Relaxed structures from a DFT study of the (21-32) twin boundary in hcp Os

They can include metastable forms and reference structures, such as a clean host or a free molecule. Learned potentials proposed many of the starting structures, and made any amorphous part.

One form of the boundary (Os60), relaxed in r2SCAN:
60
Lattice="5.1125 0 0 2.1798 6.6239 0 0 0 25.4861" pbc="T T T"
Os 5.589 6.045 0.371
Os 5.228 1.332 0.61
Os 2.68 1.898 1.144
Os 4.527 3.857 1.437
Os 1.977 4.414 2.031
Os 3.759 6.378 2.335
Os 4.15 0.279 2.874
Os 0.866 2.226 3.045
Os 3.397 2.778 3.55
Os 5.235 4.7 3.937
Os 2.7 5.309 4.562
Os 2.326 0.641 4.806
Os 1.544 3 5.434
Os 4.052 3.365 5.899
Os 4.866 0.782 6.22
Os 4.98 5.623 6.676
Os 2.374 4.873 7.259
Os 5.728 2.875 7.738
Os 3.193 2.361 8.122
Os 1.352 0.415 8.391
Os 6.058 6.501 8.897
Os 4.256 4.543 9.209
Os 1.706 3.991 9.797
Os 4.959 2.029 10.096
Os 2.412 1.481 10.63
Os 2.789 6.188 10.859
Os 5.354 5.615 11.413
Os 3.524 3.663 11.709
Os 6.078 3.107 12.264
Os 4.253 1.155 12.552
Os 1.703 0.579 13.114
Os 2.064 5.292 13.353
Os 4.612 4.726 13.887
Os 2.765 2.767 14.18
Os 5.315 2.21 14.774
Os 3.534 0.246 15.078
Os 3.142 6.345 15.617
Os 6.426 4.398 15.788
Os 3.895 3.846 16.293
Os 2.057 1.924 16.68
Os 4.592 1.315 17.305
Os 4.966 5.983 17.55
Os 5.749 3.624 18.177
Os 3.24 3.259 18.643
Os 2.426 5.842 18.963
Os 2.313 1.001 19.419
Os 4.919 1.751 20.002
Os 1.565 3.749 20.481
Os 4.099 4.263 20.865
Os 5.94 6.209 21.134
Os 1.234 0.123 21.641
Os 3.036 2.081 21.952
Os 5.587 2.633 22.54
Os 2.334 4.595 22.839
Os 4.88 5.143 23.373
Os 4.503 0.436 23.602
Os 1.939 1.009 24.156
Os 3.769 2.961 24.452
Os 1.215 3.517 25.007
Os 3.039 5.469 25.296

One form of the boundary (Os118), relaxed in r2SCAN:
118
Lattice="10.225 0 0 2.1798 6.6239 0 0 0 25.1954" pbc="T T T"
Os 3.118 6.063 0.081
Os 8.209 6.06 0.077
Os 7.843 1.341 0.321
Os 2.754 1.351 0.339
Os 10.422 1.919 0.827
Os 5.316 1.931 0.911
Os 2.042 3.872 1.127
Os 7.148 3.884 1.153
Os 9.715 4.434 1.715
Os 4.611 4.427 1.752
Os 6.385 6.387 2.038
Os 11.506 6.4 2.034
Os 1.68 0.288 2.638
Os 6.78 0.289 2.605
Os 8.589 2.256 2.729
Os 3.498 2.259 2.774
Os 11.128 2.8 3.195
Os 6.052 2.757 3.363
Os 2.741 4.704 3.617
Os 7.85 4.724 3.64
Os 10.434 5.316 4.222
Os 5.334 5.276 4.263
Os 4.861 0.654 4.547
Os 10.003 0.69 4.476
Os 9.186 3.056 5.088
Os 4.17 3.024 5.155
Os 1.495 3.337 5.531
Os 7.225 0.708 5.836
Os 2.278 0.755 5.762
Os 7.48 5.4 6.272
Os 2.369 5.61 6.272
Os 4.882 4.859 6.881
Os 10.005 4.894 6.852
Os 8.148 2.901 7.241
Os 3.111 2.857 7.363
Os 5.659 2.355 7.617
Os 10.788 2.339 7.718
Os 3.851 0.386 7.94
Os 8.956 0.417 7.984
Os 8.553 6.489 8.434
Os 3.441 6.475 8.475
Os 1.633 4.531 8.788
Os 6.727 4.508 8.754
Os 4.198 3.987 9.397
Os 9.3 3.96 9.354
Os 7.457 2.017 9.638
Os 2.333 2.005 9.683
Os 4.914 1.47 10.143
Os 9.995 1.466 10.21
Os 5.292 6.18 10.438
Os 10.36 6.16 10.418
Os 2.732 5.603 10.974
Os 7.832 5.59 10.988
Os 6.016 3.646 11.291
Os 11.122 3.648 11.264
Os 3.458 3.089 11.838
Os 8.557 3.09 11.818
Os 1.624 1.133 12.112
Os 6.736 1.141 12.107
Os 4.196 0.564 12.675
Os 9.287 0.561 12.679
Os 4.561 5.283 12.919
Os 9.65 5.273 12.937
Os 1.982 4.705 13.425
Os 7.089 4.693 13.509
Os 10.363 2.752 13.724
Os 5.257 2.74 13.751
Os 2.689 2.19 14.313
Os 7.794 2.197 14.35
Os 0.899 0.224 14.632
Os 6.02 0.237 14.636
Os 5.625 6.335 15.203
Os 10.725 6.336 15.236
Os 3.816 4.367 15.326
Os 8.907 4.365 15.371
Os 1.277 3.824 15.792
Os 6.353 3.867 15.961
Os 4.554 1.9 16.238
Os 9.663 1.92 16.215
Os 1.971 1.308 16.82
Os 7.071 1.348 16.861
Os 2.402 5.934 17.073
Os 7.544 5.97 17.145
Os 3.218 3.568 17.686
Os 8.235 3.6 17.753
Os 10.91 3.287 18.129
Os 5.18 5.916 18.434
Os 10.126 5.869 18.36
Os 10.036 1.014 18.87
Os 4.924 1.224 18.869
Os 2.4 1.73 19.45
Os 7.523 1.764 19.479
Os 4.257 3.723 19.838
Os 9.294 3.767 19.961
Os 6.746 4.269 20.214
Os 1.617 4.285 20.315
Os 8.554 6.238 20.538
Os 3.449 6.207 20.582
Os 3.852 0.134 21.032
Os 8.964 0.149 21.073
Os 5.678 2.116 21.352
Os 10.772 2.093 21.386
Os 8.207 2.637 21.995
Os 3.105 2.664 21.951
Os 4.948 4.607 22.236
Os 10.072 4.619 22.28
Os 7.491 5.154 22.741
Os 2.41 5.158 22.807
Os 7.113 0.444 23.035
Os 2.045 0.464 23.016
Os 4.573 1.034 23.586
Os 9.673 1.021 23.572
Os 1.283 2.976 23.862
Os 6.389 2.978 23.889
Os 3.848 3.534 24.416
Os 8.947 3.535 24.436
Os 5.669 5.483 24.705
Os 10.781 5.491 24.71

One form of the boundary (Os58), relaxed in r2SCAN:
{"group": "P2_1", "cell": {"a": 5.113, "b": 24.743, "c": 6.973, "beta": 108.22}, "sites": [["Os", "2a", 0.0055, 0.5783, 0.5341], ["Os", "2a", 0.015, 0.7294, 0.7237], ["Os", "2a", 0.0239, 0.785, 0.3626], ["Os", "2a", 0.0591, 0.388, 0.5013], ["Os", "2a", 0.0691, 0.1245, 0.1386], ["Os", "2a", 0.0827, 0.9777, 0.3349], ["Os", "2a", 0.0946, 0.679, 0.4024], ["Os", "2a", 0.1388, 0.34, 0.1749], ["Os", "2a", 0.151, 0.4891, 0.3745], ["Os", "2a", 0.1557, 0.0224, 0.0063], ["Os", "2a", 0.1663, 0.877, 0.2022], ["Os", "2a", 0.2168, 0.2178, 0.9752], ["Os", "2a", 0.2266, 0.4449, 0.0459], ["Os", "2a", 0.2369, 0.9219, 0.8716], ["Os", "2a", 0.237, 0.5882, 0.2394], ["Os", "2a", 0.2721, 0.7816, 0.0689], ["Os", "2a", 0.2963, 0.1124, 0.8476], ["Os", "2a", 0.3085, 0.5445, 0.9086], ["Os", "2a", 0.3109, 0.8246, 0.735], ["Os", "2a", 0.3149, 0.6854, 0.1024], ["Os", "2a", 0.3617, 0.3563, 0.8837], ["Os", "2a", 0.3764, 0.154, 0.5237], ["Os", "2a", 0.384, 0.0115, 0.7123], ["Os", "2a", 0.3941, 0.6449, 0.7792], ["Os", "2a", 0.4435, 0.315, 0.5637], ["Os", "2a", 0.4549, 0.455, 0.7535], ["Os", "2a", 0.4585, 0.0564, 0.3844], ["Os", "2a", 0.4743, 0.9113, 0.5784], ["Os", "2a", 0.4883, 0.7375, 0.641]]}

One form of the boundary (Os58), relaxed in r2SCAN:
{"group": "P2_1", "cell": {"a": 5.113, "b": 24.792, "c": 6.973, "beta": 108.22}, "sites": [["Os", "2a", 0.0277, 0.9155, 0.3272], ["Os", "2a", 0.0381, 0.7739, 0.5156], ["Os", "2a", 0.0436, 0.3702, 0.3447], ["Os", "2a", 0.0589, 0.5142, 0.5339], ["Os", "2a", 0.0827, 0.0962, 0.3024], ["Os", "2a", 0.1047, 0.1896, 0.3336], ["Os", "2a", 0.1097, 0.8145, 0.1876], ["Os", "2a", 0.1302, 0.4721, 0.2064], ["Os", "2a", 0.1429, 0.6203, 0.4107], ["Os", "2a", 0.1679, 0.144, 0.98], ["Os", "2a", 0.176, 0.0028, 0.1646], ["Os", "2a", 0.1916, 0.2824, 0.1838], ["Os", "2a", 0.2103, 0.7155, 0.071], ["Os", "2a", 0.2212, 0.5719, 0.0848], ["Os", "2a", 0.2447, 0.0509, 0.8358], ["Os", "2a", 0.2589, 0.9043, 0.0329], ["Os", "2a", 0.2676, 0.2378, 0.8554], ["Os", "2a", 0.2782, 0.3819, 0.0509], ["Os", "2a", 0.3322, 0.9487, 0.704], ["Os", "2a", 0.3475, 0.8023, 0.9008], ["Os", "2a", 0.3513, 0.338, 0.7219], ["Os", "2a", 0.3633, 0.4829, 0.9183], ["Os", "2a", 0.3975, 0.145, 0.6938], ["Os", "2a", 0.4213, 0.8494, 0.5728], ["Os", "2a", 0.4317, 0.7025, 0.7662], ["Os", "2a", 0.4384, 0.4378, 0.5889], ["Os", "2a", 0.45, 0.5822, 0.7857], ["Os", "2a", 0.4779, 0.0398, 0.5424], ["Os", "2a", 0.4991, 0.7465, 0.4344]]}

The cleaved cell (Os60), relaxed in r2SCAN:
60
Lattice="5.1125 0 0 2.1798 6.6239 0 0 0 38.4861" pbc="T T F"
Os 4.107 3.154 7.15
Os 2.327 1.202 7.336
Os 4.869 0.702 7.82
Os 5.247 5.432 8.076
Os 2.65 4.76 8.54
Os 5.945 2.837 8.869
Os 3.376 2.262 9.419
Os 1.571 0.304 9.69
Os 6.309 6.401 10.272
Os 4.477 4.471 10.505
Os 1.919 3.9 11.069
Os 5.214 1.961 11.355
Os 2.658 1.38 11.916
Os 3.01 6.075 12.187
Os 5.574 5.511 12.728
Os 3.744 3.567 12.997
Os 1.188 3.004 13.551
Os 4.476 1.057 13.858
Os 1.924 0.48 14.413
Os 2.299 5.183 14.648
Os 4.866 4.631 15.184
Os 3.008 2.677 15.476
Os 5.567 2.123 16.06
Os 3.768 0.162 16.378
Os 3.366 6.251 16.879
Os 1.524 4.305 17.15
Os 4.104 3.788 17.538
Os 2.344 1.791 18.008
Os 4.852 1.039 18.599
Os 4.976 5.883 19.038
Os 5.787 3.297 19.375
Os 3.185 3.653 19.842
Os 2.407 6.014 20.466
Os 2.039 1.345 20.711
Os 4.616 1.958 21.341
Os 1.339 3.88 21.723
Os 3.872 4.427 22.225
Os 5.699 6.377 22.403
Os 0.979 0.279 22.938
Os 2.759 2.242 23.24
Os 5.322 2.799 23.835
Os 2.061 4.756 24.129
Os 4.624 5.322 24.66
Os 4.263 0.613 24.9
Os 1.699 1.195 25.475
Os 3.521 3.135 25.76
Os 6.079 3.696 26.308
Os 2.795 5.637 26.574
Os 5.346 6.217 27.133
Os 4.987 1.525 27.417
Os 2.436 2.093 27.973
Os 4.26 4.028 28.21
Os 1.7 4.555 28.801
Os 3.512 6.511 29.078
Os 3.905 0.46 29.615
Os 5.723 2.386 29.94
Os 3.203 3.054 30.411
Os 5.005 4.954 30.67
Os 2.459 5.441 31.154
Os 2.069 0.783 31.336

The cleaved cell (Os60, net moment 0.5 μB), relaxed in r2SCAN:
60
Lattice="5.1125 0 0 2.1798 6.6239 0 0 0 38.4861" pbc="T T F"
Os 5.664 2.804 6.973
Os 3.133 2.359 7.438
Os 1.327 0.46 7.758
Os 6.006 6.478 8.226
Os 4.234 4.555 8.448
Os 1.647 3.978 8.943
Os 4.987 1.995 9.305
Os 2.415 1.441 9.827
Os 2.739 6.123 10.106
Os 5.309 5.572 10.651
Os 3.477 3.642 10.921
Os 6.04 3.069 11.476
Os 4.216 1.12 11.788
Os 1.671 0.538 12.355
Os 2.029 5.248 12.58
Os 4.578 4.686 13.114
Os 2.728 2.73 13.403
Os 5.28 2.17 13.999
Os 3.501 0.205 14.311
Os 3.109 6.304 14.841
Os 6.39 4.354 15.014
Os 3.857 3.807 15.521
Os 2.025 1.887 15.903
Os 4.561 1.274 16.536
Os 4.93 5.939 16.773
Os 5.712 3.585 17.406
Os 3.204 3.213 17.87
Os 2.404 5.804 18.203
Os 2.286 0.955 18.645
Os 4.889 1.714 19.234
Os 1.534 3.709 19.709
Os 4.068 4.226 20.09
Os 5.909 6.173 20.367
Os 1.201 0.085 20.869
Os 3.003 2.046 21.186
Os 5.552 2.594 21.769
Os 2.302 4.553 22.063
Os 4.846 5.104 22.595
Os 4.469 0.402 22.831
Os 1.907 0.977 23.388
Os 3.734 2.922 23.688
Os 1.179 3.484 24.236
Os 3.011 5.434 24.518
Os 5.561 5.998 25.064
Os 5.205 1.307 25.341
Os 2.653 1.873 25.892
Os 4.475 3.814 26.16
Os 1.912 4.379 26.704
Os 3.742 6.324 27.004
Os 4.111 0.278 27.557
Os 0.825 2.205 27.83
Os 3.364 2.754 28.378
Os 5.227 4.7 28.662
Os 2.684 5.258 29.186
Os 2.277 0.613 29.542
Os 4.866 1.188 30.032
Os 1.521 3.114 30.257
Os 4.132 3.718 30.727
Os 5.932 5.618 31.051
Os 3.361 6.067 31.513
